Relaxed structures: Fm-3m Cu(110) on Immm Sr2PdO3(001)

8 cells of Cu(110) on 5 of Sr2PdO3(001), with [001] along [100]; the film is strained by −1.1% and −1.4% in the plane and +1.3% along its normal. The learned potential PET-MAD placed the film on the substrate, for up to three pairs of terminations. DFT then relaxed up to 6 Å on each side of the interface, with the rest of the substrate held and the rest of the film rigid, and the same atoms of each slab alone.

The interface (Cu80O60Pd20Sr40), relaxed in r2SCAN+rVV10:
200
Lattice="3.5184 0 0 0 19.9623 0 0 0 50.4" pbc="T T F"
O 1.761 1.996 6.93
O 1.761 5.989 6.93
O 1.761 9.981 6.93
O 1.761 13.974 6.93
O 1.761 17.966 6.93
Sr 3.515 -0.002 7.069
Sr 3.515 3.991 7.069
Sr 3.515 7.983 7.069
Sr 3.515 11.976 7.069
Sr 3.515 15.968 7.069
O 1.753 -0.001 8.886
O 1.753 3.991 8.886
O 1.753 7.984 8.886
O 1.753 11.976 8.886
O 1.753 15.969 8.886
Pd 1.761 1.994 8.969
Pd 1.761 5.987 8.969
Pd 1.761 9.979 8.969
Pd 1.761 13.972 8.969
Pd 1.761 17.964 8.969
Sr 3.516 0 10.833
Sr 3.516 3.992 10.833
Sr 3.516 7.984 10.833
Sr 3.516 11.977 10.833
Sr 3.516 15.969 10.833
O 1.76 1.995 11.017
O 1.76 5.987 11.017
O 1.76 9.98 11.017
O 1.76 13.972 11.017
O 1.76 17.965 11.017
O 0 0 13.296
O 0 3.992 13.296
O 0 7.985 13.296
O 0 11.977 13.296
O 0 15.97 13.296
Sr 1.759 1.996 13.466
Sr 1.759 5.989 13.466
Sr 1.759 9.981 13.466
Sr 1.759 13.974 13.466
Sr 1.759 17.966 13.466
Pd 0 0 15.345
O 0 1.996 15.345
Pd 0 3.992 15.345
O 0 5.989 15.345
Pd 0 7.985 15.345
O 0 9.981 15.345
Pd 0 11.977 15.345
O 0 13.974 15.345
Pd 0 15.97 15.345
O 0 17.966 15.345
Sr 1.759 1.996 17.225
Sr 1.759 5.989 17.225
Sr 1.759 9.981 17.225
Sr 1.759 13.974 17.225
Sr 1.759 17.966 17.225
O 0 0 17.394
O 0 3.992 17.394
O 0 7.985 17.394
O 0 11.977 17.394
O 0 15.97 17.394
O 1.759 1.996 19.686
O 1.759 5.989 19.686
O 1.759 9.981 19.686
O 1.759 13.974 19.686
O 1.759 17.966 19.686
Sr 0 0 19.856
Sr 0 3.993 19.856
Sr 0 7.985 19.856
Sr 0 11.977 19.856
Sr 0 15.97 19.856
O 1.759 0 21.735
Pd 1.759 1.996 21.735
O 1.759 3.992 21.735
Pd 1.759 5.989 21.735
O 1.759 7.985 21.735
Pd 1.759 9.981 21.735
O 1.759 11.977 21.735
Pd 1.759 13.974 21.735
O 1.759 15.97 21.735
Pd 1.759 17.966 21.735
Sr 0 0 23.614
Sr 0 3.992 23.614
Sr 0 7.985 23.614
Sr 0 11.977 23.614
Sr 0 15.97 23.614
O 1.759 1.996 23.784
O 1.759 5.989 23.784
O 1.759 9.981 23.784
O 1.759 13.974 23.784
O 1.759 17.966 23.784
O 0.02 4.001 26.095
O 0.019 7.982 26.064
O 0.018 11.953 26.062
O 0.018 15.992 26.056
O 0.019 19.951 26.058
Sr 1.768 1.999 26.233
Sr 1.766 5.987 26.244
Sr 1.758 9.976 26.24
Sr 1.776 13.971 26.212
Sr 1.76 17.968 26.236
O 3.507 1.99 28.116
Pd 0.03 7.987 28.118
Pd 0.028 11.979 28.116
O 0.018 13.974 28.061
Pd 0.029 15.969 28.107
Pd 0.03 19.953 28.108
Pd 0.032 3.987 28.168
O 3.493 5.986 28.167
O 3.467 9.985 28.175
O 3.466 17.959 28.182
Sr 1.77 1.965 29.92
Sr 1.78 13.98 29.882
Sr 1.763 5.992 29.958
Sr 1.754 10 29.987
Sr 1.755 17.948 29.991
O 0.016 -0.002 30.193
O 0.015 7.992 30.198
O 0.019 12.02 30.229
O 0.019 15.935 30.21
O 0.021 3.968 30.349
Cu 0.016 0.279 32.124
Cu 0.015 7.823 32.131
Cu 0.019 12.667 32.128
Cu 0.019 15.392 32.121
Cu 0.016 2.906 32.227
Cu 0.015 5.277 32.348
Cu 0.015 10.275 32.506
Cu 0.015 17.799 32.52
Cu 1.778 14.034 33.327
Cu 1.776 1.576 33.376
Cu 1.775 6.559 33.431
Cu 1.776 4.059 33.525
Cu 1.775 9.019 33.503
Cu 1.776 11.552 33.518
Cu 1.776 16.519 33.513
Cu 1.776 19.063 33.505
Cu 0.017 0.33 34.699
Cu 0.017 2.798 34.731
Cu 0.017 7.793 34.717
Cu 0.018 12.807 34.686
Cu 0.018 15.269 34.683
Cu 0.017 5.312 34.789
Cu 0.018 10.295 34.872
Cu 0.018 17.783 34.878
Cu 1.777 1.56 36.001
Cu 1.777 4.05 36.041
Cu 1.777 6.557 36.025
Cu 1.777 11.562 36.048
Cu 1.778 14.039 35.98
Cu 1.778 16.514 36.048
Cu 1.777 19.046 36.05
Cu 1.777 9.034 36.053
Cu 0.018 0.321 37.283
Cu 0.018 2.804 37.286
Cu 0.018 5.304 37.302
Cu 0.018 7.795 37.29
Cu 0.018 10.297 37.329
Cu 0.018 12.8 37.276
Cu 0.019 15.276 37.276
Cu 0.018 17.78 37.33
Cu 1.778 1.561 38.571
Cu 1.778 4.056 38.571
Cu 1.778 6.552 38.571
Cu 1.778 9.047 38.571
Cu 1.778 11.542 38.571
Cu 1.778 14.037 38.571
Cu 1.778 16.533 38.571
Cu 1.778 19.028 38.571
Cu 0.018 0.314 39.824
Cu 0.018 2.809 39.824
Cu 0.018 5.304 39.824
Cu 0.018 7.799 39.824
Cu 0.018 10.295 39.824
Cu 0.018 12.79 39.824
Cu 0.018 15.285 39.824
Cu 0.018 17.78 39.824
Cu 1.777 1.563 41.078
Cu 1.777 4.058 41.078
Cu 1.777 6.553 41.078
Cu 1.777 9.049 41.078
Cu 1.777 11.544 41.078
Cu 1.777 14.039 41.078
Cu 1.777 16.535 41.078
Cu 1.777 19.03 41.078
Cu 0.017 0.312 42.378
Cu 0.017 2.807 42.378
Cu 0.017 5.303 42.378
Cu 0.017 7.798 42.378
Cu 0.017 10.293 42.378
Cu 0.017 12.788 42.378
Cu 0.017 15.284 42.378
Cu 0.017 17.779 42.378
Cu 1.775 1.558 43.541
Cu 1.775 4.053 43.541
Cu 1.775 6.549 43.541
Cu 1.775 9.044 43.541
Cu 1.775 11.539 43.541
Cu 1.775 14.035 43.541
Cu 1.775 16.53 43.541
Cu 1.775 19.025 43.541

The strained slab of Fm-3m Cu(110) alone (Cu80), relaxed in r2SCAN+rVV10:
80
Lattice="3.5184 0 0 0 19.9623 0 0 0 25.6" pbc="T T F"
Cu 0.026 0.312 7.151
Cu 0.026 2.807 7.151
Cu 0.026 5.302 7.151
Cu 0.026 7.798 7.151
Cu 0.026 10.293 7.15
Cu 0.026 12.788 7.15
Cu 0.026 15.283 7.15
Cu 0.026 17.779 7.151
Cu 1.785 1.56 8.313
Cu 1.785 4.055 8.313
Cu 1.785 6.55 8.313
Cu 1.785 9.046 8.313
Cu 1.785 11.541 8.313
Cu 1.785 14.036 8.313
Cu 1.785 16.531 8.313
Cu 1.785 19.026 8.313
Cu 0.026 0.312 9.631
Cu 0.026 2.808 9.63
Cu 0.026 5.303 9.63
Cu 0.026 7.798 9.63
Cu 0.026 10.293 9.63
Cu 0.026 12.789 9.63
Cu 0.026 15.284 9.63
Cu 0.026 17.779 9.63
Cu 1.785 1.56 10.889
Cu 1.785 4.055 10.889
Cu 1.785 6.55 10.889
Cu 1.785 9.046 10.889
Cu 1.785 11.541 10.888
Cu 1.786 14.036 10.889
Cu 1.786 16.531 10.889
Cu 1.786 19.026 10.889
Cu 0.026 0.311 12.164
Cu 0.026 2.807 12.164
Cu 0.026 5.302 12.164
Cu 0.026 7.797 12.164
Cu 0.026 10.293 12.164
Cu 0.026 12.788 12.164
Cu 0.026 15.283 12.164
Cu 0.026 17.778 12.164
Cu 1.786 1.559 13.432
Cu 1.786 4.054 13.432
Cu 1.786 6.549 13.432
Cu 1.786 9.044 13.432
Cu 1.786 11.54 13.432
Cu 1.786 14.035 13.432
Cu 1.786 16.53 13.432
Cu 1.786 19.026 13.432
Cu 0.026 0.311 14.685
Cu 0.026 2.806 14.685
Cu 0.026 5.302 14.685
Cu 0.026 7.797 14.685
Cu 0.026 10.292 14.685
Cu 0.026 12.787 14.685
Cu 0.026 15.283 14.685
Cu 0.026 17.778 14.685
Cu 1.786 1.56 15.939
Cu 1.786 4.056 15.939
Cu 1.786 6.551 15.939
Cu 1.786 9.046 15.939
Cu 1.786 11.542 15.939
Cu 1.786 14.037 15.939
Cu 1.786 16.532 15.939
Cu 1.786 19.027 15.939
Cu 0.025 0.309 17.239
Cu 0.025 2.805 17.239
Cu 0.025 5.3 17.239
Cu 0.025 7.795 17.239
Cu 0.025 10.29 17.239
Cu 0.025 12.786 17.239
Cu 0.025 15.281 17.239
Cu 0.025 17.776 17.239
Cu 1.783 1.556 18.402
Cu 1.783 4.051 18.402
Cu 1.783 6.546 18.402
Cu 1.783 9.042 18.402
Cu 1.783 11.537 18.402
Cu 1.783 14.032 18.402
Cu 1.783 16.527 18.402
Cu 1.783 19.023 18.402
